Relaxed point defects in RuSO4 (Cmcm)

Each is one defect in a periodic cell, named by the atoms that it adds and removes. Nearby atoms may have rearranged, and its site needn't be the most stable one. Unless it was free, the lattice is the bulk crystal's, which may come from another functional.

O in place of one S atom (O65Ru16S15, charge +1, atomic moments summing to 0.9 μB), loosely relaxed in r2SCAN:
96
Lattice="0 8.0625 -6.5065 0 8.0625 6.5065 10.3463 0 -6.5065" pbc="T T T"
O 9.016 7.683 -11.392
O 10.345 9.824 -10.124
O 7.743 10.044 -9.407
O 9.118 12.352 -8.252
O 6.544 8.376 -8.155
O 8.98 8.356 -8.177
S 7.765 9.278 -8.174
O 3.802 8.378 -8.123
O 9.119 4.29 -8.028
O 5.178 6.015 -6.909
O 7.787 10.026 -6.936
Ru 5.18 8.094 -6.517
Ru 7.789 12.094 -6.545
Ru 10.345 16.054 -6.483
Ru 7.725 4.062 -6.414
O 10.344 1.761 -6.155
O 2.615 6.101 -6.127
O 7.701 6.155 -6.124
O 5.189 10.175 -6.121
O 7.731 14.163 -6.127
S 5.096 2.86 -4.886
O 3.844 3.71 -4.886
O 6.243 3.862 -4.887
O 8.789 3.994 -4.887
S 2.613 6.842 -4.886
S 7.735 6.915 -4.886
O 1.329 7.682 -4.886
O 3.783 7.802 -4.886
O 8.988 7.767 -4.886
O 6.547 7.855 -4.886
S 5.25 10.923 -4.886
O 6.503 11.774 -4.886
O 9.132 11.811 -4.886
O 4.104 11.926 -4.886
S 7.734 14.903 -4.886
O 5.158 2.111 -3.651
O 5.188 10.175 -3.651
O 2.616 6.101 -3.646
O 7.701 6.155 -3.648
O 10.344 10.148 -3.649
O 7.733 14.163 -3.646
Ru 7.726 4.062 -3.359
Ru 2.624 12.128 -3.358
Ru 5.166 0.031 -3.255
Ru 0 7.991 -3.289
Ru 5.18 8.094 -3.255
Ru 2.558 4.033 -3.227
Ru 7.79 12.095 -3.227
O 5.176 6.015 -2.863
O 2.602 10.046 -2.9
O 5.17 14.077 -2.862
O 2.559 1.964 -2.836
O 0.003 5.905 -2.786
O 7.785 10.026 -2.836
O 3.963 4.338 -1.652
O 1.368 8.355 -1.671
S 2.581 9.279 -1.667
O 1.229 12.352 -1.745
O 6.385 12.403 -1.651
S 0.001 13.248 -1.736
S 2.58 1.216 -1.598
O 6.386 4.341 -1.616
S 5.174 5.247 -1.634
O 3.803 8.379 -1.648
O 6.544 8.376 -1.618
O 8.979 8.356 -1.596
S 7.765 9.278 -1.599
O 3.961 12.402 -1.613
S 5.173 13.31 -1.632
O 1.23 4.288 -1.52
S 0.002 5.186 -1.529
O 0.001 13.967 -0.478
O 2.602 1.982 -0.365
O 5.17 6.014 -0.404
O 2.559 10.027 -0.43
O 7.744 10.043 -0.366
O 0.002 5.99 -0.327
Ru 0 8.073 -0.015
Ru 5.167 8.093 -0.01
Ru 2.556 12.095 -0.037
Ru 2.625 4.065 0.093
O 2.649 6.157 0.383
O 0 10.147 0.384
O 5.157 10.174 0.385
O 0.007 2.385 1.62
O 1.559 3.996 1.622
S 2.612 6.917 1.621
O 1.357 7.764 1.621
O 6.561 7.798 1.621
O 3.796 7.861 1.621
S -0.001 10.901 1.621
O 1.214 11.81 1.622
O 2.649 6.157 2.859
Ru 0 8.075 3.255
O 0.001 5.992 3.569
O 1.367 8.355 4.912

O in place of one S atom (O65Ru16S15, charge -1, atomic moments summing to 2.8 μB), loosely relaxed in r2SCAN:
96
Lattice="0 8.0625 -6.5065 0 8.0625 6.5065 10.3463 0 -6.5065" pbc="T T T"
O 8.991 7.716 -11.505
Ru 10.296 9.021 -10.17
O 7.7 10.016 -9.361
O 9.098 12.386 -8.224
O 8.886 8.283 -8.131
O 3.812 8.362 -8.14
O 6.484 8.372 -8.131
S 7.745 9.238 -8.127
O 9.115 4.296 -8.038
O 5.197 6.006 -6.914
O 7.761 10.016 -6.901
O 10.339 13.922 -6.914
Ru 5.165 8.079 -6.507
Ru 7.775 12.085 -6.537
Ru 7.753 4.044 -6.401
O 2.635 6.091 -6.135
O 7.707 6.132 -6.126
O 5.176 10.158 -6.113
O 7.704 14.146 -6.145
O 10.299 2.199 -5.118
O 1.35 7.724 -4.98
S 5.109 2.851 -4.879
O 3.856 3.699 -4.881
O 6.25 3.843 -4.871
O 8.827 3.925 -4.857
S 2.58 6.86 -4.906
S 7.741 6.892 -4.895
O 3.783 7.792 -4.873
O 6.542 7.823 -4.893
O 8.973 7.772 -4.914
S 5.238 10.912 -4.88
O 6.487 11.767 -4.883
O 9.134 11.801 -4.893
O 4.09 11.896 -4.875
S 7.764 14.914 -4.917
O 5.151 2.088 -3.651
O 2.57 6.117 -3.666
O 7.72 6.147 -3.651
O 7.78 14.176 -3.674
O 5.201 10.154 -3.649
Ru 7.729 4.041 -3.342
Ru 5.178 8.075 -3.255
Ru 2.613 12.092 -3.342
Ru 2.542 4.048 -3.227
Ru 7.806 12.109 -3.229
O 5.173 5.998 -2.859
O 10.341 5.995 -2.888
O 2.65 10.007 -2.858
O 5.173 14.055 -2.866
O 2.58 1.972 -2.847
O 0 5.937 -2.815
O 7.775 10.037 -2.841
O 0.032 10.321 -2.58
O 3.95 4.327 -1.655
O 8.958 8.314 -1.673
O 1.258 12.405 -1.714
O 6.395 12.389 -1.659
S -0.001 13.245 -1.693
S 2.591 1.198 -1.626
O 6.358 4.32 -1.593
S -0.001 5.22 -1.59
S 5.156 5.23 -1.627
O 1.473 8.273 -1.61
O 3.869 8.376 -1.623
O 6.541 8.371 -1.625
S 2.603 9.237 -1.619
S 7.766 9.265 -1.618
O 3.986 12.381 -1.596
S 5.188 13.291 -1.631
O 1.227 4.291 -1.533
O 2.588 1.934 -0.381
O 5.146 6.005 -0.401
O 2.59 10.023 -0.397
O 7.783 10.002 -0.373
O 0.001 5.982 -0.349
Ru 0.002 8.055 -0.061
Ru 5.181 8.08 0.001
Ru 2.572 12.091 -0.029
O 0.023 1.76 0.134
Ru 2.586 4.032 0.104
O 2.633 6.119 0.382
O 0.003 10.145 0.371
O 5.179 10.161 0.393
O 1.519 3.879 1.649
S 2.602 6.883 1.611
O 1.372 7.767 1.591
O 3.803 7.812 1.614
O 6.563 7.785 1.629
S 0.002 10.894 1.604
O 1.213 11.806 1.616
O 0.003 10.133 2.839
O 2.619 6.135 2.853
Ru 0.002 8.062 3.213
Ru 5.172 8.068 3.247
O 1.398 8.315 4.828
Ru 0.007 7.956 6.409

Ru in place of one O atom (O63Ru17S16, charge -2), loosely relaxed in r2SCAN:
96
Lattice="0 8.0625 -6.5065 0 8.0625 6.5065 10.3463 0 -6.5065" pbc="T T T"
O 8.942 7.848 -11.445
O 10.342 10.238 -10.214
O 10.344 6.086 -9.449
O 7.724 10.026 -9.379
O 9.147 4.371 -8.215
S 10.341 5.314 -8.228
O 3.88 8.321 -8.172
O 9.016 8.405 -8.177
S 7.77 9.266 -8.151
O 6.595 8.309 -8.145
O 9.129 12.328 -8.138
S 10.344 13.244 -8.107
O 10.337 6.047 -6.981
O 5.218 5.971 -6.89
O 7.76 10.008 -6.907
O 10.338 13.946 -6.855
Ru 5.214 8.052 -6.524
Ru 7.757 12.092 -6.509
Ru 7.793 3.981 -6.437
O 2.581 6.133 -6.15
O 7.763 14.19 -6.15
O 7.784 6.075 -6.077
O 5.193 10.139 -6.111
S 5.162 2.829 -4.87
O 3.951 3.744 -4.879
S 2.582 6.9 -4.921
S 7.774 6.857 -4.86
O 1.401 7.842 -4.933
O 3.823 7.776 -4.919
O 6.558 7.768 -4.881
O 8.985 7.775 -4.874
S 5.182 10.893 -4.875
O 3.981 11.804 -4.853
O 6.388 11.812 -4.883
O 9.131 11.814 -4.879
S 7.764 14.961 -4.923
O 6.358 3.747 -4.849
O 9.076 3.921 -4.788
O 2.569 6.142 -3.687
O 5.194 10.116 -3.651
O 7.784 14.205 -3.687
O 5.151 2.052 -3.648
O 7.758 6.134 -3.607
Ru 2.591 4.051 -3.265
Ru 5.151 8.035 -3.271
Ru -0.001 8.173 -3.332
Ru 7.751 12.112 -3.267
Ru 5.2 16.092 -3.275
Ru 7.755 4.043 -3.232
Ru 2.59 12.106 -3.229
O 2.614 1.963 -2.856
O 2.61 10.024 -2.872
O 7.737 10.019 -2.852
O 5.144 5.951 -2.843
O 10.342 5.964 -2.82
O 5.202 14.006 -2.848
S 2.659 1.149 -1.654
O 1.199 4.378 -1.702
O 6.472 8.327 -1.659
O 8.867 8.268 -1.658
O 1.337 8.396 -1.664
O 3.922 4.287 -1.621
O 6.339 4.284 -1.584
S 5.133 5.192 -1.607
O 3.759 8.317 -1.644
S 7.693 9.218 -1.643
S 2.577 9.266 -1.643
O 1.225 12.342 -1.629
O 4.009 12.343 -1.581
O 6.428 12.353 -1.615
S 5.212 13.255 -1.607
O 2.694 1.866 -0.391
Ru 0.031 2.392 -0.434
O 5.125 5.967 -0.381
O 7.656 9.948 -0.387
O 2.591 10.01 -0.401
Ru 0.003 0.068 -0.056
Ru 0.002 8.085 -0.018
Ru 5.134 8.052 -0.018
Ru 2.589 12.095 0.002
Ru 2.537 3.98 0.08
O 2.566 6.071 0.428
O 0.007 10.147 0.419
O 5.154 10.139 0.399
S 0 2.931 1.496
S 2.575 6.857 1.645
O 1.357 7.77 1.629
O 3.788 7.773 1.624
O 6.52 7.77 1.581
S 0 10.914 1.644
O 1.208 11.826 1.632
O 1.259 3.94 1.733
O 2.593 6.135 2.899
O 0.003 10.158 2.887
Ru -0.001 8.046 3.272
O 1.482 8.263 4.822

Ru in place of one O atom (O63Ru17S16, charge +1, atomic moments summing to 2.9 μB), loosely relaxed in r2SCAN:
96
Lattice="0 8.0625 -6.5065 0 8.0625 6.5065 10.3463 0 -6.5065" pbc="T T T"
O 8.973 7.728 -11.387
O 10.301 10.028 -10.147
Ru 10.326 8.016 -9.762
Ru 5.195 8.08 -9.731
O 10.325 5.951 -9.32
O 7.731 9.983 -9.343
O 9.147 12.317 -8.164
O 9.146 4.255 -8.104
O 6.545 8.316 -8.098
O 8.975 8.321 -8.119
O 3.807 8.395 -8.1
S 7.758 9.234 -8.107
O 7.762 9.993 -6.875
O 10.324 14.013 -6.948
O 5.216 6.013 -6.834
Ru 7.731 3.986 -6.498
Ru 5.178 8.08 -6.484
Ru 7.765 12.082 -6.508
Ru 10.326 16.078 -6.506
O 10.3 1.965 -6.119
O 2.591 6.1 -6.116
O 7.792 6.072 -6.111
O 5.145 10.176 -6.117
O 7.728 14.155 -6.119
S 10.274 2.749 -4.88
S 5.159 2.83 -4.881
O 8.868 3.475 -4.88
O 3.926 3.717 -4.881
O 6.343 3.782 -4.88
S 7.775 6.836 -4.881
S 2.581 6.859 -4.881
O 1.344 7.741 -4.881
O 9.001 7.743 -4.881
O 3.774 7.797 -4.881
O 6.568 7.751 -4.882
S 5.17 10.926 -4.881
S 10.338 10.867 -4.881
O 6.394 11.822 -4.88
O 9.112 11.757 -4.881
O 3.955 11.863 -4.881
S 7.74 14.905 -4.88
O 7.792 6.073 -3.65
O 5.182 2.083 -3.644
O 2.592 6.099 -3.646
O 5.145 10.175 -3.646
O 7.729 14.153 -3.642
Ru 2.589 4.021 -3.272
Ru 7.731 3.987 -3.262
Ru 5.178 8.079 -3.279
Ru 7.765 12.082 -3.253
Ru 2.603 12.11 -3.22
O 2.581 1.948 -2.871
O 5.215 6.014 -2.928
O 7.76 9.993 -2.887
O 2.559 10.072 -2.857
O 5.122 14.068 -2.795
O 4.07 4.272 -1.756
S 5.21 5.252 -1.697
O 6.544 8.316 -1.664
O 3.808 8.395 -1.662
S 7.758 9.233 -1.654
S 2.577 1.213 -1.624
O 1.24 4.286 -1.635
O 6.464 4.405 -1.63
S 0 5.17 -1.608
O 8.974 8.32 -1.643
O 1.376 8.356 -1.645
S 2.578 9.276 -1.632
O 1.241 12.351 -1.621
O 6.462 12.463 -1.624
S 0 13.233 -1.648
S 5.21 13.314 -1.559
O 4.067 12.338 -1.503
O 5.117 6.006 -0.461
O 2.558 2.008 -0.398
O 2.583 10.011 -0.385
O 7.732 9.982 -0.418
O 0.035 5.911 -0.339
Ru 2.606 4.047 -0.038
Ru 0.006 8.044 -0.004
Ru 5.195 8.08 -0.031
Ru 2.59 12.084 0.016
O 2.638 6.188 0.399
O 0.005 10.113 0.388
O 5.184 10.146 0.389
Ru 1.083 4.543 1.624
S 2.651 6.978 1.628
O 1.409 7.839 1.627
O 6.534 7.769 1.627
O 3.849 7.871 1.626
O 1.192 11.799 1.626
O 2.642 6.19 2.858
O 0.005 10.113 2.864
Ru 0.006 8.045 3.256
O 0.034 5.912 3.59
O 1.375 8.355 4.896

Ru in place of one S atom (O64Ru17S15, charge -2), loosely relaxed in r2SCAN:
96
Lattice="0 8.0625 -6.5065 0 8.0625 6.5065 10.3463 0 -6.5065" pbc="T T T"
O 8.961 7.769 -11.344
O 10.343 9.803 -9.784
O 10.341 5.764 -9.407
O 7.741 10.013 -9.374
O 9.115 12.385 -8.182
O 9.11 4.224 -8.076
S 10.345 5.109 -8.121
O 3.808 8.335 -8.146
O 8.912 8.274 -8.113
O 6.507 8.374 -8.141
S 7.754 9.248 -8.148
S 10.344 13.283 -8.149
O 5.197 5.998 -6.924
O 7.778 10.011 -6.914
Ru 7.667 4.039 -6.499
Ru 5.174 8.071 -6.516
Ru 7.788 12.095 -6.522
O 2.592 6.113 -6.108
O 7.738 6.148 -6.139
O 5.199 10.148 -6.111
O 10.343 10.113 -6.103
O 7.758 14.175 -6.112
S 5.12 2.854 -4.884
O 3.871 3.71 -4.892
O 6.265 3.831 -4.886
O 8.821 3.928 -4.94
S 2.595 6.869 -4.872
S 7.758 6.895 -4.903
O 3.809 7.782 -4.886
O 6.551 7.823 -4.897
O 8.983 7.791 -4.892
S 5.226 10.914 -4.884
O 6.478 11.768 -4.887
O 9.138 11.792 -4.881
O 4.083 11.892 -4.889
S 7.753 14.93 -4.875
O 1.38 7.765 -4.837
Ru 10.339 2.934 -4.601
O 5.16 2.098 -3.651
O 7.743 6.149 -3.662
O 2.62 6.101 -3.643
O 10.344 10.143 -3.632
O 5.181 10.162 -3.649
O 7.726 14.162 -3.647
Ru 2.572 4.02 -3.25
Ru 7.707 4.07 -3.3
Ru 5.192 8.083 -3.262
Ru 2.637 12.131 -3.305
Ru 0.001 7.933 -3.196
Ru 7.774 12.08 -3.246
O 2.592 1.947 -2.862
O 5.219 6.011 -2.875
O 2.595 10.014 -2.868
O 7.756 10.01 -2.854
O 5.136 14.07 -2.876
O 4.006 4.315 -1.711
O 1.22 12.378 -1.681
O 6.331 12.362 -1.711
S 5.155 13.297 -1.65
S 2.595 1.198 -1.618
O 1.237 4.228 -1.573
O 6.395 4.333 -1.592
S 5.189 5.237 -1.649
O 1.437 8.267 -1.604
O 6.543 8.339 -1.63
O 3.842 8.385 -1.634
O 8.966 8.357 -1.607
S 2.59 9.25 -1.641
S 7.758 9.261 -1.61
O 3.94 12.405 -1.593
O 2.665 1.955 -0.393
O 0.001 5.948 -0.433
O 5.154 6.002 -0.416
O 2.562 10.015 -0.408
O 7.703 10.017 -0.384
O 0 14.006 -0.401
Ru 0.004 0.083 0.049
Ru 2.673 4.034 0.006
Ru 0 8.037 -0.016
Ru 5.174 8.074 -0.009
Ru 2.553 12.095 -0.016
O 0.033 1.986 0.211
O 2.612 6.146 0.367
O 5.152 10.153 0.393
O 1.517 3.926 1.567
S 2.59 6.892 1.603
O 1.358 7.782 1.615
O 3.792 7.828 1.61
O 6.534 7.776 1.621
S -0.001 10.88 1.63
O 1.211 11.787 1.624
O 2.611 6.148 2.845
Ru 5.156 8.081 3.242
Ru 0 8.071 3.271
O -0.001 5.994 3.635
O 1.387 8.358 4.898

Ru in place of one S atom (O64Ru17S15, charge -1, atomic moments summing to 2.9 μB), loosely relaxed in r2SCAN:
96
Lattice="0 8.0625 -6.5065 0 8.0625 6.5065 10.3463 0 -6.5065" pbc="T T T"
O 8.945 7.742 -11.241
O 10.343 9.789 -9.789
O 10.345 5.779 -9.396
O 7.757 10.025 -9.37
O 3.837 8.358 -8.151
O 9.122 12.414 -8.174
O 9.117 4.219 -8.077
O 8.906 8.28 -8.098
O 6.504 8.391 -8.14
S 7.75 9.262 -8.141
O 5.185 5.999 -6.916
O 7.775 10.025 -6.909
Ru 7.669 4.038 -6.507
Ru 5.171 8.075 -6.514
Ru 7.789 12.102 -6.51
O 10.345 1.847 -6.156
O 2.575 6.109 -6.053
O 7.723 6.138 -6.143
O 5.175 10.154 -6.119
O 7.775 14.171 -6.052
O 8.819 3.936 -4.954
S 5.135 2.849 -4.887
O 3.883 3.704 -4.891
O 6.281 3.831 -4.887
S 7.746 6.887 -4.908
O 3.817 7.779 -4.875
O 6.54 7.812 -4.894
O 8.969 7.788 -4.913
S 5.211 10.911 -4.887
O 6.464 11.764 -4.889
O 9.135 11.795 -4.877
O 4.067 11.895 -4.888
S 2.61 6.858 -4.81
S 7.738 14.92 -4.809
O 1.399 7.739 -4.737
Ru 10.345 2.957 -4.566
O 5.187 2.095 -3.654
O 7.747 6.146 -3.665
O 5.155 10.157 -3.654
O 2.671 6.084 -3.586
O 10.344 10.142 -3.634
O 7.68 14.144 -3.586
Ru 5.165 0.018 -3.263
Ru 7.714 4.073 -3.303
Ru 5.182 8.08 -3.263
Ru 2.632 12.137 -3.306
Ru 2.591 4.016 -3.249
Ru 7.755 12.076 -3.246
Ru 0.001 7.93 -3.146
O 2.627 1.951 -2.923
O 5.239 6.008 -2.87
O 2.584 10.025 -2.864
O 7.714 10.011 -2.922
O 5.114 14.071 -2.87
S 2.607 1.192 -1.686
O 4.016 4.315 -1.701
O 8.918 8.331 -1.731
S 7.739 9.254 -1.684
O 1.225 12.413 -1.668
O 6.325 12.369 -1.7
S 0 13.31 -1.67
O 1.232 4.221 -1.572
O 6.413 4.335 -1.591
S 0 5.112 -1.608
S 5.203 5.239 -1.643
O 1.443 8.277 -1.591
O 3.845 8.398 -1.634
O 6.513 8.352 -1.644
S 2.596 9.263 -1.636
O 3.929 12.406 -1.592
S 5.144 13.302 -1.643
O 2.598 1.955 -0.456
O 7.747 10.016 -0.455
O 0.001 5.946 -0.423
O 5.168 6 -0.41
O 2.57 10.026 -0.403
O 0.001 14.085 -0.449
Ru 0 0.087 0.024
Ru 2.677 4.038 0
Ru 0 8.04 -0.017
Ru 5.176 8.075 -0.008
Ru 2.556 12.103 -0.003
O 2.627 6.137 0.364
O -0.001 10.117 0.403
O 5.171 10.155 0.387
O 1.526 3.932 1.553
S 2.602 6.887 1.598
O 1.375 7.783 1.593
O 3.804 7.818 1.612
O 6.527 7.774 1.632
S -0.001 10.886 1.629
O 1.211 11.794 1.63
O 2.606 6.146 2.842
Ru 0.001 8.068 3.212
O 0.001 5.991 3.593
O 1.433 8.327 4.774
